Relaxed structures from a DFT study of a free-standing 1.13 nm thick (110) film of MoSi2 (I4/mmm); 5 atomic layers, with 5.6 F atoms/nm² adsorbed in an ordered layer on the top face

They can include metastable forms, forms that only their symmetry keeps from distorting, and reference structures, such as a clean host or a free molecule. Many lattices were held, and may come from another functional.

A film (1 F, 5 Mo and 10 Si atoms), relaxed in PBEsol:
16
Lattice="4.5187 0 0 2.2478 3.9199 0 0 0 24.1" pbc="T T F"
Si 2.341 1.395 7.49
Si 4.546 2.673 7.488
Mo 0.06 0.074 7.552
Si 1.172 0.718 9.712
Mo 3.443 2.033 9.739
Si 5.713 3.348 9.716
Mo 0.061 0.072 11.964
Si 2.316 1.379 11.977
Si 4.565 2.682 12.004
Mo 3.451 2.033 14.193
Si 5.72 3.348 14.245
Si 1.185 0.721 14.271
Mo 0.046 0.058 16.394
Si 4.555 2.669 16.397
Si 2.309 1.368 16.711
F 2.234 1.323 18.38

A film (1 F, 5 Mo and 10 Si atoms), relaxed in r2SCAN:
16
Lattice="4.5187 0 0 2.2478 3.9199 0 0 0 24.1" pbc="T T F"
Si 2.332 1.269 7.466
Si 4.53 2.542 7.47
Mo 2.296 3.866 7.52
Si 1.161 0.59 9.698
Mo 3.431 1.905 9.715
Si 5.702 3.221 9.694
Si 2.308 1.255 12.001
Si 4.556 2.557 11.97
Mo 2.293 3.864 11.952
Mo 3.421 1.9 14.193
Si 1.152 0.585 14.252
Si 5.69 3.214 14.275
Si 2.321 1.262 16.406
Mo 2.309 3.873 16.409
Si 4.564 2.562 16.748
F 4.621 2.595 18.407

A film (1 F, 5 Mo and 10 Si atoms), relaxed in PBEsol:
16
Lattice="4.5187 0 0 2.2478 3.9199 0 0 0 24.1" pbc="T T F"
Si 2.267 1.314 7.532
Si 4.465 2.586 7.532
Mo 6.749 3.91 7.61
Si 1.093 0.633 9.759
Mo 3.366 1.95 9.803
Si 5.639 3.267 9.759
Si 2.243 1.299 12.029
Si 4.489 2.601 12.029
Mo 6.749 3.91 12.039
Si 1.096 0.635 14.304
Mo 3.366 1.95 14.283
Si 5.636 3.265 14.304
Si 2.267 1.313 16.518
Si 4.465 2.587 16.518
Mo 6.749 3.91 16.575
F 6.749 3.91 18.506

A film (1 F, 5 Mo and 10 Si atoms), relaxed in r2SCAN:
16
Lattice="4.5187 0 0 2.2478 3.9199 0 0 0 24.1" pbc="T T F"
Si 2.265 1.312 7.517
Si 4.467 2.588 7.517
Mo 6.749 3.91 7.588
Si 1.093 0.633 9.745
Si 5.64 3.267 9.745
Mo 3.366 1.95 9.788
Si 2.244 1.3 12.025
Si 4.488 2.6 12.025
Mo 6.749 3.91 12.037
Si 1.095 0.635 14.311
Mo 3.366 1.95 14.291
Si 5.637 3.266 14.311
Si 2.262 1.31 16.526
Si 4.47 2.59 16.526
Mo 6.749 3.91 16.603
F 6.749 3.91 18.541
